Relaxed structures: Pm-3n Nb3Au(110) on Pm-3m BaZrO3(110)

2 cells of Nb3Au(110) on 3 of BaZrO3(110), with [1-10] along [1-11]; the film is strained by −1.3% and −1.3% in the plane and +1.8% along its normal. The learned potential PET-MAD placed the film on the substrate, for up to three pairs of terminations. DFT then relaxed up to 6 Å on each side of the interface, with the rest of the substrate held and the rest of the film rigid, and the same atoms of each slab alone.

The interface (16 Au, 21 Ba, 48 Nb, 63 O and 21 Zr atoms), relaxed in r2SCAN+rVV10:
169
Lattice="4.1947 5.9322 0 -8.3894 5.9322 0 0 0 48" pbc="T T F"
O -6.289 4.788 6.598
O -2.095 4.788 6.598
O 2.1 4.788 6.598
O 0.003 2.798 7.54
O -4.192 8.73 7.54
O 0.003 8.73 7.54
Ba 0.002 0.053 7.593
Ba -4.193 5.985 7.593
Ba 0.002 5.985 7.593
Zr -2.096 3.191 7.665
Zr 2.099 3.191 7.665
Zr -2.096 9.123 7.665
O -6.291 7.266 8.987
O -2.097 7.266 8.987
O 2.098 7.266 8.987
O -2.099 4.259 9.312
O 2.096 4.259 9.312
O -2.099 10.191 9.312
Ba -4.194 2.973 10.642
Ba 0.001 2.973 10.642
O -4.194 5.914 10.595
O 0.001 5.914 10.595
Zr -6.292 5.969 10.596
Zr -2.097 5.969 10.596
Zr 2.097 5.969 10.596
Ba -4.194 8.905 10.642
O -4.194 11.846 10.595
O -2.097 1.483 12.094
O -6.292 4.449 12.094
O -2.097 4.449 12.094
O 2.097 4.449 12.094
O -6.292 7.415 12.094
O -2.097 7.415 12.094
Ba 0 0 13.577
O -4.195 2.966 13.577
Zr -2.097 2.966 13.577
O 0 2.966 13.577
Zr 2.097 2.966 13.577
Ba -4.195 5.932 13.577
Ba 0 5.932 13.577
O -4.195 8.898 13.577
Zr -2.097 8.898 13.577
O -2.097 1.483 15.061
O -6.292 4.449 15.061
O -2.097 4.449 15.061
O 2.097 4.449 15.061
O -6.292 7.415 15.061
O -2.097 7.415 15.061
O 0 0 16.544
Ba -4.195 2.966 16.544
Ba 0 2.966 16.544
Zr -6.292 5.932 16.544
O -4.195 5.932 16.544
Zr -2.097 5.932 16.544
O 0 5.932 16.544
Zr 2.097 5.932 16.544
Ba -4.195 8.898 16.544
O -2.097 1.483 18.027
O -6.292 4.449 18.027
O -2.097 4.449 18.027
O 2.097 4.449 18.027
O -6.292 7.415 18.027
O -2.097 7.415 18.027
Ba 0 0 19.51
O -4.195 2.966 19.51
Zr -2.097 2.966 19.51
O 0 2.966 19.51
Zr 2.097 2.966 19.51
Ba -4.195 5.932 19.51
Ba 0 5.932 19.51
O -4.195 8.898 19.51
Zr -2.097 8.898 19.51
O -2.097 1.483 20.993
O -6.292 4.449 20.993
O -2.097 4.449 20.993
O 2.097 4.449 20.993
O -6.292 7.415 20.993
O -2.097 7.415 20.993
O -0.013 5.9 22.447
O -4.185 6.011 22.403
Ba -4.197 8.888 22.422
Ba -0.028 2.973 22.461
O -8.379 5.927 22.468
Zr -6.258 5.921 22.456
Zr -2.11 5.915 22.49
Zr 2.079 5.942 22.47
Ba 0.029 8.867 22.49
O -6.091 4.42 23.92
O 2.079 4.441 23.936
O -2.246 4.415 23.956
O -6.262 7.329 24.049
O 2.039 7.411 23.965
O -2.028 7.365 24.056
Ba 0.016 0.067 25.206
O 0.024 2.946 25.224
O -4.189 8.931 25.157
Ba -0.05 5.746 25.366
Ba -4.152 5.821 25.424
Zr -6.257 8.907 25.388
Zr -2.172 8.93 25.403
Zr -2.047 2.911 25.552
O -0.009 8.799 25.747
O -6.459 4.921 26.83
O 2.216 4.536 26.856
O -2.029 4.651 26.896
Nb -0.013 8.05 27.733
Nb 2.079 6.624 27.988
Nb -4.383 10.736 28.178
Nb -2.229 9.256 28.275
Nb -5.944 6.292 28.442
Nb 1.557 3.363 28.517
Nb -2.533 6.278 28.479
Nb -1.58 3.501 28.592
Au 0.036 5.632 29.516
Au 0.014 1.278 29.604
Au -4.196 4.203 29.583
Au -4.358 8.312 29.599
Nb 2.584 4.801 30.541
Nb -2.657 1.956 30.589
Nb -6.842 4.939 30.566
Nb -1.609 7.702 30.579
Nb -2.101 4.919 31.386
Nb -0.059 3.416 31.488
Nb -4.271 6.289 31.524
Nb -6.363 7.837 31.524
Nb -0.568 0.452 32.397
Nb -4.804 3.407 32.413
Nb 0.466 6.351 32.405
Nb -3.75 9.302 32.401
Au -2.171 2.659 33.357
Au 2.025 4.141 33.355
Au -6.366 5.625 33.357
Au -2.17 7.107 33.355
Nb 0.442 1.905 34.315
Nb -3.753 4.871 34.315
Nb -0.59 4.899 34.314
Nb -4.784 7.865 34.314
Nb 2.02 6.365 35.228
Nb -0.075 7.852 35.23
Nb -2.175 9.331 35.228
Nb -4.269 10.818 35.23
Nb -1.656 3.387 36.141
Nb 1.51 3.413 36.144
Nb -5.85 6.353 36.141
Nb -2.685 6.379 36.144
Au -0.07 1.179 37.081
Au -4.264 4.145 37.081
Au -0.076 5.618 37.081
Au -4.271 8.584 37.081
Nb 2.568 4.911 38.07
Nb 1.48 7.824 38.066
Nb -1.627 7.877 38.07
Nb -2.715 10.79 38.066
Nb -0.075 3.399 38.934
Nb -2.171 4.884 38.934
Nb -4.269 6.365 38.934
Nb -6.366 7.85 38.934
Nb -0.56 0.481 39.863
Nb -4.755 3.447 39.863
Nb 0.413 6.318 39.855
Nb -3.782 9.284 39.855
Au -2.207 2.599 40.806
Au 2.063 4.196 40.808
Au -6.402 5.565 40.806
Au -2.132 7.162 40.808
Nb 0.511 1.995 41.489
Nb -0.653 4.801 41.488
Nb -3.684 4.961 41.489
Nb -4.848 7.767 41.488

The strained slab of Pm-3n Nb3Au(110) alone (16 Au and 48 Nb atoms), relaxed in r2SCAN+rVV10:
64
Lattice="4.1947 5.9322 0 -8.3894 5.9322 0 0 0 26.88" pbc="T T F"
Nb 2.081 6.368 6.725
Nb -0.01 7.847 6.728
Nb -2.113 9.334 6.725
Nb -4.205 10.813 6.728
Nb -1.611 3.364 7.405
Nb 1.584 3.436 7.404
Nb -5.805 6.33 7.405
Nb -2.611 6.402 7.404
Au 0.05 1.265 8.168
Au -4.145 4.231 8.168
Au -0.078 5.533 8.171
Au -4.272 8.499 8.171
Nb -2.627 1.928 9.222
Nb -6.822 4.894 9.222
Nb 2.599 4.87 9.22
Nb -1.596 7.836 9.22
Nb -0.014 3.399 10.16
Nb -2.111 4.881 10.156
Nb -4.208 6.365 10.16
Nb -6.306 7.848 10.156
Nb -0.499 0.491 11.021
Nb -4.694 3.457 11.021
Nb 0.471 6.309 11.021
Nb -3.724 9.275 11.021
Au -2.112 2.658 12.026
Au 2.084 4.14 12.024
Au -6.307 5.624 12.026
Au -2.111 7.106 12.024
Nb 0.501 1.904 12.985
Nb -3.694 4.87 12.985
Nb -0.53 4.898 12.983
Nb -4.725 7.864 12.983
Nb 2.079 6.364 13.897
Nb -0.016 7.851 13.899
Nb -2.116 9.33 13.897
Nb -4.21 10.817 13.899
Nb -1.597 3.386 14.81
Nb 1.569 3.413 14.813
Nb -5.791 6.352 14.81
Nb -2.626 6.379 14.813
Au -0.011 1.178 15.751
Au -4.205 4.144 15.751
Au -0.017 5.617 15.751
Au -4.212 8.583 15.751
Nb -2.656 1.891 16.735
Nb -6.851 4.858 16.735
Nb 2.627 4.91 16.739
Nb -1.568 7.877 16.739
Nb -0.016 3.398 17.603
Nb -2.112 4.883 17.603
Nb -4.21 6.364 17.603
Nb -6.307 7.849 17.603
Nb -0.501 0.481 18.533
Nb -4.696 3.447 18.533
Nb 0.472 6.317 18.525
Nb -3.723 9.283 18.525
Au -2.148 2.598 19.475
Au 2.122 4.196 19.477
Au -6.343 5.564 19.475
Au -2.073 7.162 19.477
Nb 0.57 1.994 20.159
Nb -0.594 4.801 20.157
Nb -3.625 4.96 20.159
Nb -4.789 7.767 20.157

The interface (16 Au, 21 Ba, 48 Nb, 63 O and 21 Zr atoms), relaxed in r2SCAN+rVV10:
169
Lattice="4.1947 5.9322 0 -8.3894 5.9322 0 0 0 50.4" pbc="T T F"
O -6.289 4.788 7.335
O -2.095 4.788 7.335
O 2.1 4.788 7.335
Ba 0.002 0.053 8.329
O 0.003 2.798 8.277
Ba -4.193 5.985 8.329
Ba 0.002 5.985 8.329
O -4.192 8.73 8.277
O 0.003 8.73 8.277
Zr -2.096 3.191 8.402
Zr 2.099 3.191 8.402
Zr -2.096 9.123 8.402
O -6.291 7.266 9.723
O -2.097 7.266 9.723
O 2.098 7.266 9.723
O -2.099 4.259 10.049
O 2.096 4.259 10.049
O -2.099 10.191 10.049
O -4.194 5.914 11.331
O 0.001 5.914 11.331
Zr -6.292 5.969 11.333
Zr -2.097 5.969 11.333
Zr 2.097 5.969 11.333
O -4.194 11.846 11.331
Ba -4.194 2.973 11.379
Ba 0.001 2.973 11.379
Ba -4.194 8.905 11.379
O -2.097 1.483 12.831
O -6.292 4.449 12.831
O -2.097 4.449 12.831
O 2.097 4.449 12.831
O -6.292 7.415 12.831
O -2.097 7.415 12.831
Ba 0 0 14.314
O -4.195 2.966 14.314
Zr -2.097 2.966 14.314
O 0 2.966 14.314
Zr 2.097 2.966 14.314
Ba -4.195 5.932 14.314
Ba 0 5.932 14.314
O -4.195 8.898 14.314
Zr -2.097 8.898 14.314
O -2.097 1.483 15.797
O -6.292 4.449 15.797
O -2.097 4.449 15.797
O 2.097 4.449 15.797
O -6.292 7.415 15.797
O -2.097 7.415 15.797
O 0 0 17.28
Ba -4.195 2.966 17.28
Ba 0 2.966 17.28
Zr -6.292 5.932 17.28
O -4.195 5.932 17.28
Zr -2.097 5.932 17.28
O 0 5.932 17.28
Zr 2.097 5.932 17.28
Ba -4.195 8.898 17.28
O -2.097 1.483 18.763
O -6.292 4.449 18.763
O -2.097 4.449 18.763
O 2.097 4.449 18.763
O -6.292 7.415 18.763
O -2.097 7.415 18.763
Ba 0 0 20.246
O -4.195 2.966 20.246
Zr -2.097 2.966 20.246
O 0 2.966 20.246
Zr 2.097 2.966 20.246
Ba -4.195 5.932 20.246
Ba 0 5.932 20.246
O -4.195 8.898 20.246
Zr -2.097 8.898 20.246
O -2.097 1.483 21.729
O -6.292 4.449 21.729
O -2.097 4.449 21.729
O 2.097 4.449 21.729
O -6.292 7.415 21.729
O -2.097 7.415 21.729
O 0.005 0.011 23.196
Ba -0.001 2.947 23.171
Ba -4.2 2.979 23.17
Zr -6.292 5.935 23.236
O -4.19 5.932 23.183
Zr -2.112 5.947 23.193
Zr 2.115 5.921 23.203
O -0.009 5.973 23.159
Ba -4.177 8.917 23.218
O 1.996 4.299 24.527
O -2.06 4.341 24.582
O -2.076 10.328 24.643
O -2.13 7.316 24.84
O 2.096 7.254 24.825
O -6.221 7.268 24.859
O -4.188 3.02 25.869
Ba -0.049 5.803 25.935
O -4.177 9.101 25.923
O -0.009 2.797 26.033
Zr -2.094 2.964 26.093
Zr 2.107 2.998 26.107
Ba -4.133 5.868 26.215
Zr -2.03 8.992 26.176
Ba -8.377 5.925 26.427
O 1.888 4.706 27.259
O -1.96 4.632 27.406
O -6.019 4.603 27.587
Au 0.72 7.441 28.315
Au -4.164 8.795 28.428
Nb 1.817 4.434 29.18
Nb -1.611 4.059 29.274
Nb -2.105 7.027 29.284
Nb -6.071 7.153 29.389
Nb -1.904 10.189 29.59
Nb -1.771 1.268 30.324
Nb -4.065 11.47 30.364
Nb 0.131 8.777 30.52
Nb 0.652 2.738 31.02
Nb -3.526 5.706 30.998
Nb -0.364 5.738 30.951
Nb -4.633 8.573 31.071
Au -2.051 7.974 32.042
Au -1.865 3.55 32.142
Au 2.161 4.906 32.07
Au -6.115 6.36 32.072
Nb 0.666 7.19 32.944
Nb -3.561 10.123 32.937
Nb -0.358 1.254 32.952
Nb -4.558 4.264 32.956
Nb -1.946 5.764 33.866
Nb -6.166 8.626 33.874
Nb 0.157 4.228 33.973
Nb -4.083 7.172 33.953
Nb -2.482 2.741 34.826
Nb -6.677 5.707 34.826
Nb 2.742 5.681 34.823
Nb -1.453 8.647 34.823
Au 0.129 1.986 35.783
Au -4.066 4.952 35.783
Au 0.13 6.435 35.781
Au -4.065 9.401 35.781
Nb -1.453 4.199 36.741
Nb 1.711 4.227 36.74
Nb -5.648 7.165 36.741
Nb -2.484 7.193 36.74
Nb 2.225 7.179 37.656
Nb 0.125 8.659 37.654
Nb -1.97 10.146 37.656
Nb -4.07 11.625 37.654
Nb 0.628 2.695 38.59
Nb -3.567 5.661 38.59
Nb -0.37 5.73 38.62
Nb -4.565 8.697 38.62
Au -1.994 3.433 39.478
Au 2.232 4.959 39.471
Au -6.189 6.399 39.478
Au -1.963 7.925 39.471
Nb -0.449 1.171 40.49
Nb -4.644 4.137 40.49
Nb 0.656 7.183 40.655
Nb -3.539 10.149 40.655
Nb 0.128 4.209 41.276
Nb -1.974 5.694 41.275
Nb -4.066 7.175 41.276
Nb -6.168 8.66 41.275
Nb 2.66 5.571 42.231
Nb -1.535 8.537 42.231
Nb -2.417 2.836 42.266
Nb -6.611 5.802 42.266
Au 0.09 1.932 43.093
Au -4.105 4.898 43.093

The strained slab of Pm-3n Nb3Au(110) alone (16 Au and 48 Nb atoms), relaxed in r2SCAN+rVV10:
64
Lattice="4.1947 5.9322 0 -8.3894 5.9322 0 0 0 28" pbc="T T F"
Au 0.092 6.447 6.732
Au -4.097 9.421 6.716
Nb 1.823 4.432 7.532
Nb -2.385 7.407 7.532
Nb -1.527 4.157 7.581
Nb -5.719 7.125 7.578
Nb 2.24 7.273 8.481
Nb 0.158 8.745 8.48
Nb -1.955 10.24 8.478
Nb -4.035 11.711 8.478
Nb 0.68 2.829 9.143
Nb -3.511 5.792 9.143
Nb -0.423 5.715 9.368
Nb -4.615 8.685 9.363
Au -1.939 3.571 10.306
Au 2.217 4.998 10.302
Au -6.131 6.541 10.301
Au -1.977 7.964 10.302
Nb -0.378 1.327 11.116
Nb -4.575 4.295 11.116
Nb 0.674 7.265 11.168
Nb -3.52 10.232 11.167
Nb 0.135 4.286 12.143
Nb -1.956 5.764 12.145
Nb -4.06 7.252 12.142
Nb -6.151 8.73 12.144
Nb -2.473 2.814 13.04
Nb -6.668 5.78 13.04
Nb 2.751 5.753 13.037
Nb -1.444 8.719 13.037
Au 0.138 2.059 13.996
Au -4.057 5.025 13.996
Au 0.139 6.507 13.994
Au -4.056 9.473 13.994
Nb -1.444 4.271 14.955
Nb 1.72 4.299 14.954
Nb -5.639 7.237 14.955
Nb -2.475 7.266 14.954
Nb 2.234 7.252 15.87
Nb 0.134 8.731 15.867
Nb -1.961 10.218 15.87
Nb -4.061 11.697 15.867
Nb 0.637 2.768 16.804
Nb -3.558 5.734 16.804
Nb -0.361 5.803 16.834
Nb -4.556 8.769 16.834
Au -1.985 3.505 17.692
Au 2.241 5.031 17.685
Au -6.18 6.471 17.692
Au -1.954 7.997 17.685
Nb -0.44 1.244 18.704
Nb -4.635 4.21 18.704
Nb 0.665 7.256 18.868
Nb -3.53 10.222 18.868
Nb 0.137 4.282 19.49
Nb -1.965 5.766 19.489
Nb -4.057 7.248 19.49
Nb -6.159 8.732 19.489
Nb 2.669 5.644 20.444
Nb -1.526 8.61 20.444
Nb -2.408 2.909 20.479
Nb -6.602 5.875 20.479
Au 0.099 2.005 21.307
Au -4.096 4.971 21.307

The interface (16 Au, 21 Ba, 48 Nb, 63 O and 21 Zr atoms), relaxed in r2SCAN+rVV10:
169
Lattice="4.1947 5.9322 0 -8.3894 5.9322 0 0 0 50.4" pbc="T T F"
O -6.289 4.788 7.626
O -2.095 4.788 7.626
O 2.1 4.788 7.626
Ba 0.002 0.053 8.621
O 0.003 2.798 8.568
Ba -4.193 5.985 8.621
Ba 0.002 5.985 8.621
O -4.192 8.73 8.568
O 0.003 8.73 8.568
Zr -2.096 3.191 8.693
Zr 2.099 3.191 8.693
Zr -2.096 9.123 8.693
O -6.291 7.266 10.014
O -2.097 7.266 10.014
O 2.098 7.266 10.014
O -2.099 4.259 10.34
O 2.096 4.259 10.34
O -2.099 10.191 10.34
O -4.194 5.914 11.623
O 0.001 5.914 11.623
Zr -6.292 5.969 11.624
Zr -2.097 5.969 11.624
Zr 2.097 5.969 11.624
O -4.194 11.846 11.623
Ba -4.194 2.973 11.67
Ba 0.001 2.973 11.67
Ba -4.194 8.905 11.67
O -2.097 1.483 13.122
O -6.292 4.449 13.122
O -2.097 4.449 13.122
O 2.097 4.449 13.122
O -6.292 7.415 13.122
O -2.097 7.415 13.122
Ba 0 0 14.605
O -4.195 2.966 14.605
Zr -2.097 2.966 14.605
O 0 2.966 14.605
Zr 2.097 2.966 14.605
Ba -4.195 5.932 14.605
Ba 0 5.932 14.605
O -4.195 8.898 14.605
Zr -2.097 8.898 14.605
O -2.097 1.483 16.088
O -6.292 4.449 16.088
O -2.097 4.449 16.088
O 2.097 4.449 16.088
O -6.292 7.415 16.088
O -2.097 7.415 16.088
O 0 0 17.571
Ba -4.195 2.966 17.571
Ba 0 2.966 17.571
Zr -6.292 5.932 17.571
O -4.195 5.932 17.571
Zr -2.097 5.932 17.571
O 0 5.932 17.571
Zr 2.097 5.932 17.571
Ba -4.195 8.898 17.571
O -2.097 1.483 19.055
O -6.292 4.449 19.055
O -2.097 4.449 19.055
O 2.097 4.449 19.055
O -6.292 7.415 19.055
O -2.097 7.415 19.055
Ba 0 0 20.537
O -4.195 2.966 20.537
Zr -2.097 2.966 20.537
O 0 2.966 20.537
Zr 2.097 2.966 20.537
Ba -4.195 5.932 20.537
Ba 0 5.932 20.537
O -4.195 8.898 20.537
Zr -2.097 8.898 20.537
O -2.097 1.483 22.021
O -6.292 4.449 22.021
O -2.097 4.449 22.021
O 2.097 4.449 22.021
O -6.292 7.415 22.021
O -2.097 7.415 22.021
O -4.187 5.932 23.43
O 0.005 0.032 23.476
Ba -4.224 2.993 23.454
Ba 0.052 2.988 23.463
Zr -2.097 5.941 23.51
O -0.007 5.929 23.463
Zr 2.079 5.924 23.488
Zr -6.258 5.974 23.513
Ba -4.216 8.89 23.501
O -2.152 4.319 24.838
O 2.176 4.288 24.842
O -2.105 10.337 24.921
O 2.089 7.189 25.119
O -6.24 7.344 25.094
O -2.15 7.254 25.165
O 0.036 2.944 26.238
Zr -2.091 2.942 26.265
Ba -8.302 5.989 26.26
O -0.034 8.808 26.335
O -4.223 8.822 26.402
Zr -2.151 8.955 26.385
Zr 2.102 3.162 26.493
Ba -4.164 5.909 26.724
Ba -0.157 5.947 26.823
O 2.151 4.935 27.581
O -2.102 4.334 27.749
O -6.291 4.625 27.816
Nb 2.638 6.045 29.197
Nb -2.51 3.17 29.296
Nb -6.898 5.984 29.334
Nb -1.369 9.207 29.333
Au 0.088 2.332 30.097
Au -4.047 5.428 30.232
Au 0.052 6.905 30.158
Au -4.222 9.743 30.222
Nb -5.702 7.562 31.017
Nb -2.549 7.611 31.036
Nb -1.448 4.601 31.102
Nb 1.591 4.641 31.067
Nb -6.237 4.608 31.912
Nb 0.055 0.137 32.02
Nb -2.015 1.67 31.959
Nb -4.108 3.178 32.061
Nb 0.595 3.119 32.886
Nb -0.472 6.119 32.934
Nb -4.702 9.022 32.947
Nb -3.561 6.167 32.952
Au 2.145 5.375 33.842
Au -6.237 6.804 33.826
Au -2.026 8.379 33.842
Au -2.01 3.881 33.86
Nb -0.449 1.678 34.813
Nb -4.643 4.644 34.813
Nb 0.583 7.582 34.815
Nb -3.612 10.548 34.815
Nb 2.161 3.144 35.727
Nb 0.066 4.631 35.73
Nb -2.034 6.11 35.727
Nb -4.129 7.597 35.73
Nb -2.544 3.158 36.643
Nb -6.739 6.124 36.643
Nb 2.68 6.098 36.64
Nb -1.515 9.064 36.64
Au 0.067 2.404 37.6
Au -4.128 5.37 37.6
Au 0.068 6.852 37.598
Au -4.126 9.818 37.598
Nb -1.519 4.614 38.591
Nb 1.653 4.648 38.59
Nb -5.713 7.58 38.591
Nb -2.542 7.614 38.59
Nb 0.066 0.174 39.443
Nb -2.029 1.66 39.446
Nb -4.128 3.141 39.443
Nb -6.224 4.626 39.446
Nb 0.578 3.124 40.399
Nb -3.617 6.09 40.399
Nb -0.436 6.131 40.397
Nb -4.631 9.097 40.397
Au -2.07 3.83 41.363
Au 2.207 5.42 41.37
Au -6.265 6.796 41.363
Au -1.988 8.386 41.37
Nb -0.453 1.674 42.17
Nb -4.648 4.641 42.17
Nb 0.591 7.582 42.173
Nb -3.604 10.548 42.173
Nb 2.171 3.138 42.899
Nb 0.063 4.624 42.904
Nb -2.024 6.105 42.899
Nb -4.132 7.59 42.904

The strained slab of Pm-3n Nb3Au(110) alone (16 Au and 48 Nb atoms), relaxed in r2SCAN+rVV10:
64
Lattice="4.1947 5.9322 0 -8.3894 5.9322 0 0 0 26.88" pbc="T T F"
Nb -2.562 3.182 6.693
Nb -6.757 6.148 6.693
Nb 2.768 6.26 6.693
Nb -1.427 9.226 6.693
Au 0.134 2.545 7.359
Au -4.061 5.511 7.359
Au 0.072 6.897 7.36
Au -4.123 9.863 7.36
Nb -1.467 4.729 8.339
Nb 1.672 4.713 8.339
Nb -5.661 7.695 8.339
Nb -2.523 7.679 8.339
Nb 0.103 0.272 9.229
Nb -1.994 1.755 9.23
Nb -4.092 3.238 9.229
Nb -6.189 4.721 9.23
Nb 0.638 3.255 10.161
Nb -3.557 6.221 10.161
Nb -0.434 6.186 10.162
Nb -4.628 9.152 10.162
Au -2.007 3.962 11.108
Au 2.212 5.479 11.108
Au -6.202 6.928 11.108
Au -1.982 8.445 11.108
Nb -0.413 1.77 12.069
Nb -4.608 4.736 12.069
Nb 0.618 7.674 12.07
Nb -3.576 10.64 12.07
Nb 2.196 3.235 12.982
Nb 0.102 4.722 12.985
Nb -1.998 6.202 12.982
Nb -4.093 7.688 12.985
Nb -2.508 3.25 13.899
Nb -6.703 6.216 13.899
Nb 2.716 6.19 13.895
Nb -1.479 9.156 13.895
Au 0.103 2.495 14.855
Au -4.092 5.461 14.855
Au 0.104 6.944 14.853
Au -4.091 9.91 14.853
Nb -1.483 4.705 15.846
Nb 1.688 4.74 15.845
Nb -5.678 7.671 15.846
Nb -2.507 7.706 15.845
Nb 0.102 0.266 16.698
Nb -1.994 1.751 16.701
Nb -4.093 3.232 16.698
Nb -6.188 4.718 16.701
Nb 0.614 3.216 17.654
Nb -3.581 6.182 17.654
Nb -0.401 6.223 17.652
Nb -4.595 9.189 17.652
Au -2.034 3.922 18.618
Au 2.243 5.512 18.625
Au -6.229 6.888 18.618
Au -1.952 8.478 18.625
Nb -0.417 1.766 19.425
Nb -4.612 4.732 19.425
Nb 0.627 7.674 19.428
Nb -3.568 10.64 19.428
Nb 2.207 3.23 20.154
Nb 0.098 4.715 20.159
Nb -1.988 6.196 20.154
Nb -4.097 7.681 20.159
